Relaxed structures: In0.5Ga0.5As0.9375Sb0.0625/GaAs0.625Sb0.375 on InP(001)

Each layer is strained to the substrate's lattice, and an alloy is one quasirandom cell.

A superlattice of the two layers (As40Ga34In14Sb8), relaxed in r2SCAN:
96
Lattice="8.3226 0 0 0 8.3226 0 0 0 35.0197" pbc="T T T"
Ga 4.138 4.105 0.727
In 0.021 4.173 0.695
In 0.028 8.303 0.683
In 4.139 0.065 0.769
As 6.144 4.143 2.132
As 2.176 4.228 2.219
As 6.27 0.008 2.256
As 2.058 8.229 2.344
Ga 2.124 6.192 3.733
In 2.082 2.107 3.773
In 6.232 2.117 3.776
In 6.205 6.198 3.751
As 0.111 6.128 5.167
As 8.32 2.182 5.333
As 4.053 6.236 5.275
As 4.155 2.071 5.355
Ga 0.041 4.205 6.699
Ga 4.128 4.165 6.662
In 0.035 8.269 6.712
Ga 4.12 8.307 6.679
As 6.222 4.244 7.991
As 2.108 4.15 8.102
As 6.111 8.23 8.099
As 2.207 0.014 8.21
Ga 2.2 6.207 9.482
Ga 6.101 6.198 9.463
Ga 2.128 2.119 9.565
In 6.209 2.112 9.56
Sb 8.309 6.247 10.856
As 0.115 2.08 10.97
As 4.153 6.131 10.972
As 4.056 2.189 11.092
Ga 4.117 4.199 12.521
In 4.125 8.284 12.501
In 0.053 0.046 12.6
In 0.039 4.12 12.587
As 6.124 4.153 13.95
As 6.221 0.017 14.051
As 2.194 4.267 14.086
As 2.119 8.216 14.187
In 2.139 2.107 15.587
In 6.179 2.115 15.583
Ga 2.105 6.214 15.618
In 6.231 6.215 15.563
As 8.321 2.109 17.085
As 0.087 6.216 17.055
As 4.086 6.23 17.1
As 4.16 2.097 17.225
Ga 0.018 0.009 18.395
Ga 0.019 4.157 18.465
Ga 4.147 4.194 18.532
Ga 4.147 8.295 18.484
As 2.053 0.007 19.817
As 6.272 8.311 19.784
As 2.058 4.158 19.885
As 6.268 4.174 19.851
Ga 2.069 2.053 21.23
Ga 6.254 2.054 21.196
Ga 1.992 6.271 21.19
Ga 6.331 6.271 21.181
As 4.168 2.032 22.589
As 8.315 2.05 22.595
As 8.32 6.284 22.621
Sb 4.164 6.27 22.659
Ga 8.32 4.159 23.896
Ga 4.164 4.025 24.006
Ga 8.32 0.018 24.056
Ga 4.164 0.114 24.158
As 6.275 0.049 25.5
As 2.047 0.05 25.497
Sb 2.043 4.129 25.507
Sb 6.279 4.131 25.511
Ga 2.075 6.356 26.913
Ga 6.246 6.357 26.912
Ga 1.966 1.983 27.028
Ga 6.355 1.983 27.028
Sb 4.162 2.039 28.482
As 8.321 2.025 28.503
Sb 4.163 6.287 28.485
Sb 8.32 6.284 28.494
Ga 8.32 4.049 29.915
Ga 8.32 0.1 30.029
Ga 4.163 4.153 30.009
Ga 4.163 0.009 30.1
As 2.049 4.126 31.33
As 6.273 4.12 31.344
As 2.065 0.037 31.418
As 6.255 0.041 31.432
Ga 1.986 6.219 32.679
Ga 6.335 6.218 32.687
Ga 2.091 2.11 32.8
Ga 6.228 2.108 32.833
As 0.017 2.086 34.146
As 0.003 6.23 34.101
Sb 4.157 6.165 34.148
As 4.138 2.171 34.226
